Relaxed structures: P63/mmc V2GaC(0001) on Fm-3m Al(100)

15 cells of V2GaC(0001) on 14 of Al(100), with [11-20] along [01-2]; the film is strained by +2.2% and −1.6% in the plane and −0.2% along its normal. The learned potential PET-MAD placed the film on the substrate, for up to three pairs of terminations. DFT then relaxed up to 6 Å on each side of the interface, with the rest of the substrate held and the rest of the film rigid, and the same atoms of each slab alone.

The interface (84 Al, 30 C, 30 Ga and 60 V atoms), relaxed in r2SCAN+rVV10:
204
Lattice="2.8127 8.4381 0 -11.2508 5.6254 0 0 0 38.4" pbc="T T F"
Al -1.409 1.403 7.664
Al -7.034 4.216 7.664
Al -4.221 4.216 7.664
Al -1.409 4.216 7.664
Al 1.404 4.216 7.664
Al -9.847 7.028 7.664
Al -7.034 7.028 7.664
Al -4.221 7.028 7.664
Al -1.409 7.028 7.664
Al 1.404 7.028 7.664
Al -7.034 9.841 7.664
Al -4.221 9.841 7.664
Al -1.409 9.841 7.664
Al -7.034 12.654 7.664
Al -2.815 2.811 9.694
Al -0.003 2.811 9.694
Al -8.441 5.624 9.694
Al -5.628 5.624 9.694
Al -2.815 5.624 9.694
Al -0.003 5.624 9.694
Al -8.441 8.436 9.694
Al -5.628 8.436 9.694
Al -2.815 8.436 9.694
Al -0.002 8.436 9.694
Al 2.81 8.436 9.694
Al -8.441 11.249 9.694
Al -5.628 11.249 9.694
Al -2.815 11.249 9.694
Al -1.407 1.406 11.708
Al -7.032 4.219 11.708
Al -4.219 4.219 11.708
Al -1.407 4.219 11.708
Al 1.406 4.219 11.708
Al -9.845 7.032 11.708
Al -7.032 7.032 11.708
Al -4.219 7.032 11.708
Al -1.407 7.032 11.708
Al 1.406 7.032 11.708
Al -7.032 9.844 11.708
Al -4.219 9.844 11.708
Al -1.407 9.844 11.708
Al -7.032 12.657 11.708
Al -2.816 2.78 13.647
Al -0.004 2.815 13.665
Al -11.232 5.637 13.668
Al -8.414 5.634 13.688
Al -5.665 5.617 13.683
Al -2.831 5.623 13.665
Al -0.012 5.618 13.703
Al -2.812 8.436 13.705
Al 0.012 8.415 13.673
Al -8.446 8.466 13.689
Al -5.626 8.473 13.71
Al -8.426 11.263 13.716
Al -5.591 11.292 13.727
Al -2.826 11.252 13.668
Al -4.194 4.153 15.508
Al -1.38 1.353 15.649
Al -1.381 4.11 15.623
Al -4.35 7.008 15.638
Al -6.998 12.773 15.643
Al -1.518 6.905 15.681
Al 1.363 7.029 15.664
Al -9.894 7.092 15.696
Al -7.146 7.133 15.657
Al -1.309 9.74 15.656
Al -9.776 9.846 15.717
Al -4.092 9.935 15.692
Al -6.922 9.966 15.748
Al -6.957 4.346 15.908
Al -2.482 2.311 17.895
Al 0.314 2.825 17.872
Al -8.793 5.992 17.904
Al -0.487 7.956 17.914
Al 2.356 8.418 17.882
Al -8.107 8.873 17.908
Al -4.351 4.536 18.02
Al -1.492 5.17 17.988
Al 1.341 5.662 17.985
Al -6.062 6.69 17.991
Al -3.271 7.34 17.993
Al -5.26 9.486 17.998
Al -2.484 10.174 17.977
Al -7.01 11.753 18.02
V -3.998 2.836 20.047
V -1.172 3.4 20.039
V -10.535 6.771 20.024
V -7.722 7.309 20.048
V 0.712 9.022 20.034
V -9.605 9.573 20.047
V -8.663 4.506 20.105
V -5.865 5.085 20.094
V -3.038 5.65 20.077
V -0.224 6.211 20.058
V -4.916 7.891 20.092
V -2.099 8.455 20.068
V -6.791 10.133 20.068
V -3.996 10.698 20.095
V -8.665 12.386 20.057
C -0.853 1.715 21.127
C 0.075 4.526 21.147
C 1.019 7.344 21.149
C -9.299 7.897 21.139
C -0.854 9.592 21.148
C -7.419 13.527 21.144
C -5.551 3.398 21.168
C -2.737 3.962 21.153
C -7.428 5.654 21.182
C -4.62 6.204 21.174
C -1.795 6.779 21.168
C -6.492 8.454 21.171
C -3.674 9.036 21.17
C -8.368 10.708 21.155
C -5.56 11.264 21.184
V 0.381 2.844 22.247
V 2.262 8.479 22.249
V -2.422 2.281 22.251
V -7.118 3.966 22.278
V -4.301 4.521 22.274
V -1.489 5.094 22.265
V 1.318 5.66 22.259
V -9.001 6.229 22.262
V -6.187 6.78 22.284
V -3.366 7.347 22.278
V -0.548 7.914 22.263
V -8.065 9.028 22.262
V -5.248 9.59 22.284
V -2.419 10.159 22.271
V -7.128 11.841 22.271
Ga -1.186 3.418 24.346
Ga -0.25 6.236 24.35
Ga -10.568 6.802 24.349
Ga 0.69 9.051 24.347
Ga -9.631 9.609 24.347
Ga -8.696 12.427 24.35
Ga -3.992 2.856 24.352
Ga -8.692 4.55 24.354
Ga -5.875 5.105 24.358
Ga -3.06 5.669 24.353
Ga -7.758 7.361 24.356
Ga -4.938 7.92 24.359
Ga -2.12 8.486 24.354
Ga -6.822 10.171 24.355
Ga -3.998 10.734 24.357
V -2.431 2.281 26.437
V 0.381 2.844 26.437
V -7.119 3.969 26.437
V -4.306 4.532 26.437
V -1.494 5.094 26.437
V 1.319 5.657 26.437
V -8.994 6.219 26.437
V -6.182 6.782 26.437
V -3.369 7.344 26.437
V -0.556 7.907 26.437
V 2.256 8.469 26.437
V -8.057 9.032 26.437
V -5.244 9.594 26.437
V -2.431 10.157 26.437
V -7.119 11.845 26.437
C -0.865 1.716 27.536
C -5.553 3.403 27.536
C -2.74 3.966 27.536
C 0.072 4.528 27.536
C -7.428 5.653 27.536
C -4.615 6.216 27.536
C -1.803 6.778 27.536
C 1.01 7.341 27.536
C -9.303 7.903 27.536
C -6.491 8.466 27.536
C -3.678 9.029 27.536
C -0.865 9.591 27.536
C -8.366 10.716 27.536
C -5.553 11.279 27.536
C -7.428 13.529 27.536
V -3.985 2.836 28.632
V -1.172 3.398 28.632
V -8.672 4.523 28.632
V -5.86 5.086 28.632
V -3.047 5.648 28.632
V -0.234 6.211 28.632
V -10.548 6.774 28.632
V -7.735 7.336 28.632
V -4.922 7.899 28.632
V -2.109 8.461 28.632
V 0.703 9.024 28.632
V -9.61 9.586 28.632
V -6.797 10.149 28.632
V -3.985 10.711 28.632
V -8.672 12.399 28.632
Ga -2.418 2.273 30.711
Ga 0.394 2.836 30.711
Ga -7.106 3.961 30.711
Ga -4.294 4.523 30.711
Ga -1.481 5.086 30.711
Ga 1.332 5.648 30.711
Ga -8.981 6.211 30.711
Ga -6.169 6.773 30.711
Ga -3.356 7.336 30.711
Ga -0.543 7.898 30.711
Ga 2.269 8.461 30.711
Ga -8.044 9.024 30.711
Ga -5.231 9.586 30.711
Ga -2.418 10.149 30.711
Ga -7.106 11.836 30.711

The strained slab of P63/mmc V2GaC(0001) alone (30 C, 30 Ga and 60 V atoms), relaxed in r2SCAN+rVV10:
120
Lattice="2.8127 8.4381 0 -11.2508 5.6254 0 0 0 24" pbc="T T F"
V -3.98 2.827 6.71
V -1.167 3.39 6.71
V -8.668 4.515 6.71
V -5.855 5.077 6.71
V -3.042 5.64 6.71
V -0.23 6.202 6.71
V -10.543 6.765 6.71
V -7.73 7.328 6.71
V -4.918 7.89 6.71
V -2.105 8.453 6.71
V 0.708 9.015 6.71
V -9.605 9.578 6.71
V -6.793 10.14 6.71
V -3.98 10.703 6.71
V -8.668 12.39 6.71
C -0.862 1.713 7.728
C -5.55 3.4 7.728
C -2.737 3.963 7.728
C 0.075 4.526 7.728
C -7.425 5.651 7.728
C -4.612 6.213 7.728
C -1.8 6.776 7.728
C 1.013 7.338 7.728
C -9.3 7.901 7.728
C -6.488 8.463 7.728
C -3.675 9.026 7.728
C -0.862 9.588 7.728
C -8.363 10.713 7.728
C -5.55 11.276 7.728
C -7.425 13.526 7.728
V -2.427 2.282 8.854
V 0.386 2.844 8.854
V -7.115 3.969 8.854
V -4.302 4.532 8.854
V -1.49 5.094 8.854
V 1.323 5.657 8.854
V -8.99 6.219 8.854
V -6.177 6.782 8.854
V -3.365 7.345 8.854
V -0.552 7.907 8.854
V 2.261 8.47 8.854
V -8.053 9.032 8.854
V -5.24 9.595 8.854
V -2.427 10.157 8.854
V -7.115 11.845 8.854
Ga -4.001 2.858 10.949
Ga -1.188 3.42 10.949
Ga -8.689 4.545 10.949
Ga -5.876 5.108 10.949
Ga -3.063 5.671 10.949
Ga -0.251 6.233 10.949
Ga -10.564 6.796 10.949
Ga -7.751 7.358 10.949
Ga -4.938 7.921 10.949
Ga -2.126 8.483 10.949
Ga 0.687 9.046 10.949
Ga -9.626 9.608 10.949
Ga -6.813 10.171 10.949
Ga -4.001 10.733 10.949
Ga -8.689 12.421 10.949
V -2.429 2.276 13.024
V 0.384 2.838 13.024
V -7.117 3.963 13.024
V -4.304 4.526 13.024
V -1.492 5.088 13.024
V 1.321 5.651 13.024
V -8.992 6.214 13.024
V -6.179 6.776 13.024
V -3.367 7.339 13.024
V -0.554 7.901 13.024
V 2.259 8.464 13.024
V -8.054 9.026 13.024
V -5.242 9.589 13.024
V -2.429 10.151 13.024
V -7.117 11.839 13.024
C -0.863 1.71 14.124
C -5.551 3.398 14.124
C -2.738 3.96 14.124
C 0.075 4.523 14.124
C -7.426 5.648 14.124
C -4.613 6.21 14.124
C -1.8 6.773 14.124
C 1.012 7.335 14.124
C -9.301 7.898 14.124
C -6.488 8.46 14.124
C -3.675 9.023 14.124
C -0.863 9.585 14.124
C -8.363 10.711 14.124
C -5.551 11.273 14.124
C -7.426 13.523 14.124
V -3.982 2.83 15.219
V -1.17 3.393 15.219
V -8.67 4.518 15.219
V -5.857 5.08 15.219
V -3.045 5.643 15.219
V -0.232 6.205 15.219
V -10.545 6.768 15.219
V -7.733 7.33 15.219
V -4.92 7.893 15.219
V -2.107 8.456 15.219
V 0.706 9.018 15.219
V -9.608 9.581 15.219
V -6.795 10.143 15.219
V -3.982 10.706 15.219
V -8.67 12.393 15.219
Ga -2.416 2.268 17.299
Ga 0.397 2.83 17.299
Ga -7.104 3.955 17.299
Ga -4.291 4.518 17.299
Ga -1.479 5.08 17.299
Ga 1.334 5.643 17.299
Ga -8.979 6.205 17.299
Ga -6.166 6.768 17.299
Ga -3.354 7.33 17.299
Ga -0.541 7.893 17.299
Ga 2.272 8.455 17.299
Ga -8.042 9.018 17.299
Ga -5.229 9.581 17.299
Ga -2.416 10.143 17.299
Ga -7.104 11.831 17.299
